Relaxed point defects in Sn5ZrZnO13 (C2/m)

Each is one defect in a periodic cell, named by the atoms that it adds and removes. Nearby atoms may have rearranged, and its site needn't be the most stable one. Unless it was free, the lattice is the bulk crystal's, which may come from another functional.

Sn in place of one O atom (O103Sn41Zn8Zr8, charge +4), loosely relaxed in r2SCAN:
160
Lattice="-0.4935 -6.4234 6.7623 0.4935 -6.4234 -6.7623 22.7428 -1.6059 0.0767" pbc="T T T"
O 12.659 -8.04 -5.915
Zn 11.619 -6.418 -5.792
Sn 14.682 -8.03 -5.611
O 16.705 -8.042 -5.449
Sn 18.032 -6.422 -5.368
O 19.324 -8.006 -5.255
Sn 21.399 -8.026 -5.12
Sn 1.993 -8.029 -4.953
O 0.714 -6.427 -5.049
O 3.335 -6.42 -4.849
Sn 5.35 -6.423 -4.708
O 7.498 -6.425 -4.561
Zr 8.399 -8.228 -4.51
O 14.487 -9.609 -4.316
O 14.425 -6.422 -4.232
O 21.286 -9.637 -3.812
O 21.317 -6.423 -3.805
O 5.467 -8.055 -3.409
O 5.473 -4.792 -3.408
O 17.94 -9.645 -3.304
Sn 11.858 -6.424 -3.258
O 17.735 -6.423 -3.287
O 1.91 -8.033 -2.884
O 1.897 -4.815 -2.883
O 8.655 -8.041 -2.459
O 8.652 -4.806 -2.46
O 13.077 -11.312 -2.376
Zr 14.357 -9.663 -2.262
O 13.032 -7.854 -2.282
O 13.031 -4.992 -2.282
O 15.743 -11.172 -2.171
O 15.797 -8.176 -2.151
O 15.796 -4.67 -2.15
Zr 14.883 -6.424 -2.129
Sn 17.846 -11.238 -1.985
Sn 17.89 -8.06 -1.983
Sn 17.89 -4.787 -1.982
O 19.876 -11.251 -1.827
O 19.895 -8.006 -1.827
O 19.895 -4.842 -1.824
Sn 21.195 -9.642 -1.736
Sn 21.241 -6.424 -1.733
Sn 21.194 -3.204 -1.736
O 22.49 -11.241 -1.642
Sn 1.804 -9.635 -1.568
O 22.501 -8.045 -1.641
Sn 1.82 -6.426 -1.572
O 22.497 -4.802 -1.64
Sn 1.811 -3.21 -1.567
O 3.901 -6.422 -1.517
O 10.71 -6.424 -1.471
O 3.89 -9.633 -1.421
O 3.894 -3.219 -1.423
Sn 5.162 -11.238 -1.322
Zn 11.546 -11.208 -1.274
Sn 5.174 -8.029 -1.331
Sn 5.179 -4.82 -1.331
O 6.523 -9.632 -1.201
O 6.508 -6.426 -1.223
Sn 8.546 -6.424 -1.178
O 6.525 -3.213 -1.2
Sn 8.562 -9.622 -1.075
Sn 8.564 -3.224 -1.076
O 10.594 -9.625 -0.794
Zn 11.64 -8.012 -0.809
Zn 11.64 -4.836 -0.807
O 10.597 -3.22 -0.794
O 17.602 -12.847 -0.687
O 17.717 -9.645 -0.664
O 17.496 -6.424 -0.715
O 17.716 -3.201 -0.663
O 1.716 -11.238 -0.25
O 1.74 -8.028 -0.257
O 1.728 -4.82 -0.259
O 14.183 -9.608 -0.187
O 14.183 -3.237 -0.187
O 1.725 -1.607 -0.25
O 14.287 -12.845 -0.135
O 14.3 -6.422 -0.15
O 8.635 -7.96 0.193
O 8.635 -4.886 0.193
O 21.004 -12.846 0.333
O 8.491 -11.273 0.274
O 20.984 -9.636 0.329
O 21.015 -6.425 0.326
O 20.99 -3.21 0.331
O 8.495 -1.573 0.274
O 4.974 -8.003 0.725
O 4.978 -4.845 0.725
O 5.154 -11.224 0.775
O 12.165 -11.222 0.848
O 5.148 -1.623 0.773
O 12.135 -7.998 1.08
O 12.136 -4.842 1.08
Sn 14.189 -11.237 1.152
Sn 14.219 -8.05 1.163
Sn 14.219 -4.794 1.164
O 16.212 -11.227 1.314
Zn 11.111 -9.674 1.292
O 16.228 -8.04 1.337
O 16.228 -4.808 1.338
Zn 11.112 -3.164 1.292
Sn 17.589 -9.639 1.399
O 18.843 -8.012 1.448
Sn 17.56 -6.424 1.395
O 18.844 -4.834 1.448
Sn 17.585 -3.209 1.399
O 18.835 -11.264 1.507
Sn 20.916 -11.241 1.643
Sn 20.919 -8.028 1.64
Sn 20.92 -4.822 1.64
O 0.227 -9.618 1.715
O 0.228 -6.426 1.717
O 0.228 -3.223 1.716
Sn 1.492 -11.241 1.809
Sn 1.534 -8.016 1.812
Sn 1.53 -4.831 1.812
O 2.816 -9.654 1.909
O 2.854 -6.421 1.915
O 2.817 -3.198 1.905
Sn 4.812 -9.587 2.041
Sn 4.814 -3.261 2.04
Sn 4.923 -6.424 2.059
O 6.885 -9.394 2.162
O 7.042 -6.424 2.212
Zn 11.713 -6.418 2.21
O 6.888 -3.449 2.161
Zr 7.897 -11.04 2.251
O 9.537 -9.74 2.345
Zr 8.427 -7.969 2.308
Zr 8.428 -4.881 2.309
O 9.54 -3.11 2.346
O 13.993 -9.658 2.447
O 9.802 -6.424 2.5
O 13.907 -6.422 2.454
O 20.785 -9.633 2.952
O 20.799 -6.425 2.951
O 4.799 -8.014 3.38
O 4.802 -4.833 3.379
O 17.448 -9.626 3.459
O 17.338 -6.424 3.461
O 1.431 -8.028 3.888
O 1.423 -4.818 3.888
O 8.25 -8.044 4.396
O 12.583 -7.956 4.388
O 8.248 -4.803 4.396
Zr 13.863 -9.604 4.501
O 15.249 -8.097 4.591
Zr 14.072 -6.423 4.586
Sn 17.352 -8.033 4.777
O 19.381 -8.019 4.94
Sn 20.706 -6.424 5.027
O 21.998 -8.029 5.12
Sn 1.314 -6.423 5.198
Sn 4.667 -8.033 5.44
O 3.384 -6.423 5.426
Zn 11.052 -8.058 5.49
O 5.994 -6.424 5.505
Sn 8.005 -6.424 5.668
O 10.066 -6.421 5.873

Sn in place of one O atom (O103Sn41Zn8Zr8, charge +3, atomic moments summing to 0.8 μB), loosely relaxed in r2SCAN:
160
Lattice="-0.4935 -6.4234 6.7623 0.4935 -6.4234 -6.7623 22.7428 -1.6059 0.0767" pbc="T T T"
O 12.624 -8.035 -5.875
Sn 14.674 -8.04 -5.605
Zn 11.588 -6.409 -5.646
O 16.714 -8.04 -5.46
Sn 18.054 -6.433 -5.378
O 19.342 -8.035 -5.296
Sn 21.408 -8.024 -5.126
Sn 1.983 -8.018 -4.955
O 0.73 -6.395 -5.036
O 3.331 -6.428 -4.873
Zr 8.315 -7.976 -4.651
Sn 5.33 -6.359 -4.705
O 7.4 -6.219 -4.574
O 14.522 -9.669 -4.352
O 10.057 -6.548 -4.444
O 14.501 -6.414 -4.345
O 21.317 -9.634 -3.816
O 21.309 -6.419 -3.816
O 5.455 -8 -3.398
O 5.312 -4.769 -3.381
O 17.903 -9.649 -3.313
O 17.882 -6.434 -3.314
O 1.915 -8.016 -2.884
Sn 11.026 -8.013 -2.898
O 1.942 -4.798 -2.878
O 8.656 -7.973 -2.494
O 13.05 -11.332 -2.402
O 13.094 -8.084 -2.422
O 8.728 -4.808 -2.408
Zr 14.441 -9.677 -2.285
Zr 14.452 -6.448 -2.27
O 15.771 -11.25 -2.168
O 15.748 -8.068 -2.17
O 13.022 -4.874 -2.229
O 15.735 -4.813 -2.208
Zr 14.375 -3.253 -2.23
Sn 17.849 -11.251 -1.995
Sn 17.826 -8.043 -1.998
Sn 17.823 -4.828 -2
O 19.882 -11.248 -1.833
O 19.87 -8.03 -1.836
O 19.869 -4.82 -1.825
O 22.49 -11.236 -1.653
Sn 21.183 -9.632 -1.745
O 22.485 -8.022 -1.652
Sn 21.177 -6.42 -1.744
O 22.488 -4.816 -1.655
Sn 21.184 -3.212 -1.742
Sn 1.796 -9.622 -1.573
Sn 1.791 -6.409 -1.574
Sn 1.8 -3.193 -1.567
O 3.884 -9.613 -1.454
O 3.878 -6.406 -1.451
O 3.887 -3.157 -1.357
Sn 5.156 -11.221 -1.318
O 10.623 -9.394 -1.254
Sn 5.142 -8.008 -1.327
Sn 5.133 -4.784 -1.32
O 6.522 -3.212 -1.252
O 6.507 -9.595 -1.21
O 6.484 -6.4 -1.212
Zn 11.609 -11.098 -1.117
Sn 8.526 -9.612 -1.128
Sn 8.481 -6.361 -1.11
Sn 8.565 -3.2 -1.118
Zn 11.494 -5.119 -1.028
O 10.605 -3.302 -0.865
O 17.642 -12.863 -0.692
O 17.687 -9.645 -0.683
O 17.651 -6.435 -0.688
O 17.676 -3.227 -0.685
O 1.734 -11.226 -0.258
O 1.74 -8.016 -0.262
O 1.736 -4.805 -0.257
O 1.702 -1.593 -0.251
O 14.258 -12.872 -0.181
O 14.213 -9.644 -0.189
Zn 10.89 -7.541 -0.227
O 14.257 -6.452 -0.182
O 14.224 -3.203 -0.184
O 8.596 -11.183 0.202
O 8.73 -7.992 0.189
O 8.53 -4.783 0.229
O 8.441 -1.59 0.19
O 21.029 -12.844 0.325
O 21.022 -9.634 0.324
O 21.023 -6.425 0.326
O 21.032 -3.211 0.329
O 5.014 -11.194 0.739
O 5.067 -8 0.742
O 5.022 -4.807 0.743
O 5.279 -1.582 0.803
O 12.112 -11.201 0.874
O 12.113 -4.915 0.96
Sn 14.195 -11.265 1.105
Sn 14.182 -8.039 1.103
Sn 14.2 -4.82 1.093
Zn 11.129 -3.257 1.129
O 12.073 -7.942 1.195
O 16.219 -11.233 1.309
O 16.204 -8.054 1.336
O 16.224 -4.835 1.294
Sn 17.581 -9.644 1.385
Sn 17.564 -6.437 1.384
Sn 17.565 -3.22 1.385
O 18.853 -11.256 1.46
O 18.852 -8.032 1.466
O 18.847 -4.827 1.474
Sn 20.93 -11.239 1.636
Sn 20.933 -8.029 1.636
Sn 20.915 -4.82 1.636
O 0.254 -9.613 1.718
O 0.257 -6.42 1.717
O 0.239 -3.221 1.724
Sn 1.543 -11.213 1.809
Sn 1.566 -8.014 1.811
Sn 1.55 -4.816 1.81
O 2.881 -9.614 1.907
O 2.884 -6.409 1.909
O 2.847 -3.173 1.895
Zn 11.608 -9.674 1.982
Sn 4.937 -9.597 2.056
Sn 4.941 -6.406 2.056
Sn 4.854 -3.221 2.065
O 7.052 -9.581 2.176
O 7.067 -6.401 2.18
O 6.94 -3.337 2.212
Zr 8.379 -11.167 2.276
Zr 8.411 -7.994 2.336
Zr 8.394 -4.825 2.31
O 13.794 -9.666 2.406
O 9.746 -9.612 2.427
O 13.926 -6.418 2.432
Zn 11.733 -6.297 2.384
O 9.67 -3.004 2.434
O 9.772 -6.38 2.451
O 20.813 -9.634 2.945
O 20.818 -6.426 2.947
O 17.431 -9.651 3.448
O 4.903 -8 3.38
O 4.836 -4.814 3.384
O 17.384 -6.438 3.45
O 1.445 -8.016 3.888
O 1.449 -4.81 3.886
O 8.246 -8.009 4.381
O 12.562 -8.002 4.358
O 8.204 -4.78 4.36
O 15.261 -8.11 4.552
Zr 14.05 -6.466 4.552
Sn 17.344 -8.051 4.762
O 19.383 -8.028 4.938
Sn 20.701 -6.426 5.02
O 22.002 -8.028 5.108
Sn 1.315 -6.415 5.197
Sn 4.715 -8.005 5.447
O 3.404 -6.426 5.405
O 6.037 -6.377 5.529
Zn 11.08 -8.059 5.553
Sn 8.075 -6.383 5.648
O 10.11 -6.385 5.87

Sn in place of one Zn atom (O104Sn41Zn7Zr8, charge +2), relaxed in r2SCAN:
160
Lattice="-0.4935 -6.4234 6.7623 0.4935 -6.4234 -6.7623 22.7428 -1.6059 0.0767" pbc="T T T"
Sn 14.777 -8.056 -5.679
O 16.777 -8.003 -5.452
Sn 11.855 -6.422 -5.461
O 19.388 -8.041 -5.311
Sn 21.449 -8.031 -5.126
O 0.753 -6.422 -5.029
Sn 2.043 -8.028 -4.933
Sn 2.047 -4.818 -4.933
O 3.359 -6.424 -4.84
Sn 5.396 -6.423 -4.667
O 7.487 -6.424 -4.492
O 14.574 -9.633 -4.375
Zr 8.724 -8.075 -4.38
O 10.246 -6.424 -4.365
O 14.235 -6.422 -4.429
O 21.328 -9.635 -3.815
O 21.316 -6.423 -3.818
O 5.332 -8.027 -3.35
O 5.332 -4.818 -3.35
O 17.923 -9.638 -3.332
O 17.956 -6.423 -3.335
O 1.918 -8.028 -2.863
O 1.921 -4.817 -2.863
O 13.077 -11.236 -2.336
Zr 14.455 -9.631 -2.303
O 8.678 -8.022 -2.32
O 13.087 -8.036 -2.328
O 15.773 -8.005 -2.264
Zr 14.428 -6.421 -2.272
O 8.677 -4.822 -2.32
O 13.086 -4.806 -2.326
O 15.773 -4.838 -2.265
O 15.766 -11.25 -2.188
Sn 17.836 -11.242 -2.015
Sn 17.838 -8.027 -2.02
Sn 17.838 -4.819 -2.021
O 19.879 -11.238 -1.836
O 19.88 -8.032 -1.834
O 19.879 -4.814 -1.834
Sn 21.192 -9.634 -1.745
O 22.489 -8.027 -1.653
Sn 21.187 -6.423 -1.746
O 22.487 -4.818 -1.655
Sn 21.19 -3.211 -1.745
O 22.487 -11.242 -1.648
Sn 1.793 -9.634 -1.553
Sn 1.796 -6.423 -1.552
Sn 1.793 -3.212 -1.553
Zn 11.453 -11.181 -1.41
O 3.862 -9.631 -1.375
O 3.863 -6.424 -1.379
O 3.862 -3.217 -1.375
Sn 5.133 -11.242 -1.286
Sn 5.147 -8.029 -1.284
Sn 5.147 -4.819 -1.284
Sn 5.133 -1.607 -1.286
O 6.479 -9.647 -1.21
Zn 11.569 -8.005 -1.204
O 6.475 -6.424 -1.194
Zn 11.571 -4.835 -1.196
O 6.479 -3.201 -1.211
Sn 8.501 -9.632 -1.019
Sn 8.506 -6.422 -1.009
Sn 8.501 -3.213 -1.018
O 10.547 -9.617 -0.802
O 10.544 -6.42 -0.794
O 10.546 -3.224 -0.802
O 10.629 -12.844 -0.681
O 17.708 -12.847 -0.697
O 17.68 -9.634 -0.703
O 17.692 -6.423 -0.707
O 17.68 -3.213 -0.703
O 14.241 -12.845 -0.186
O 1.71 -11.24 -0.239
O 14.329 -9.63 -0.214
O 1.708 -8.028 -0.24
O 14.323 -6.422 -0.216
O 1.708 -4.817 -0.24
O 14.33 -3.215 -0.215
O 1.708 -1.606 -0.24
O 21.037 -12.846 0.326
O 8.46 -11.245 0.301
O 21.049 -9.633 0.325
O 8.434 -8.034 0.293
O 21.045 -6.423 0.324
O 8.432 -4.81 0.293
O 21.049 -3.212 0.325
O 8.459 -1.598 0.3
O 5.059 -11.238 0.788
O 5.049 -8.031 0.786
O 12.204 -8.011 0.844
O 5.049 -4.814 0.786
O 12.204 -4.83 0.846
O 5.058 -1.607 0.788
O 12.178 -11.127 0.882
O 12.18 -1.714 0.882
Sn 14.283 -11.213 1.085
Sn 14.241 -8.024 1.096
Sn 14.242 -4.821 1.097
Zn 11.102 -9.524 1.226
Zn 11.106 -3.315 1.228
O 16.284 -11.264 1.31
O 16.274 -8.027 1.282
Zn 11.191 -6.421 1.253
O 16.274 -4.816 1.283
Sn 17.646 -12.845 1.37
Sn 17.607 -9.627 1.368
Sn 17.602 -6.422 1.365
Sn 17.606 -3.217 1.368
O 18.895 -11.226 1.451
O 18.889 -8.025 1.454
O 18.889 -4.819 1.455
Sn 20.957 -11.238 1.637
Sn 20.951 -8.027 1.636
Sn 20.951 -4.818 1.636
O 0.26 -9.635 1.736
O 0.257 -6.423 1.737
O 0.258 -3.213 1.735
Sn 1.553 -8.027 1.829
Sn 1.551 -4.819 1.829
O 2.858 -9.636 1.922
O 2.864 -6.422 1.919
O 2.857 -3.209 1.923
Sn 4.887 -9.631 2.099
Sn 4.903 -6.422 2.097
Sn 4.886 -3.214 2.099
O 6.96 -9.615 2.305
O 6.968 -6.424 2.309
O 6.959 -3.229 2.303
Zr 8.229 -11.195 2.383
O 9.635 -9.646 2.405
O 14.08 -9.635 2.387
Zr 8.306 -8.01 2.371
O 9.667 -6.422 2.393
O 14.063 -6.422 2.394
Zr 8.304 -4.835 2.37
O 9.636 -3.201 2.403
O 20.832 -9.633 2.947
O 20.83 -6.423 2.947
O 17.431 -9.632 3.431
O 4.812 -8.027 3.414
O 17.432 -6.424 3.432
O 4.813 -4.817 3.414
O 1.428 -8.028 3.901
O 1.428 -4.817 3.901
O 12.583 -8.03 4.427
Zr 13.96 -9.636 4.459
O 8.294 -8.003 4.472
Zr 13.941 -6.422 4.459
O 8.289 -4.841 4.471
O 15.272 -8.017 4.574
Sn 17.342 -8.028 4.747
O 19.384 -8.031 4.927
Sn 20.692 -6.423 5.017
O 21.993 -8.027 5.114
Sn 1.297 -6.423 5.21
Zn 10.956 -8.086 5.347
O 3.364 -6.424 5.396
O 5.978 -6.424 5.553
Sn 7.994 -6.421 5.771
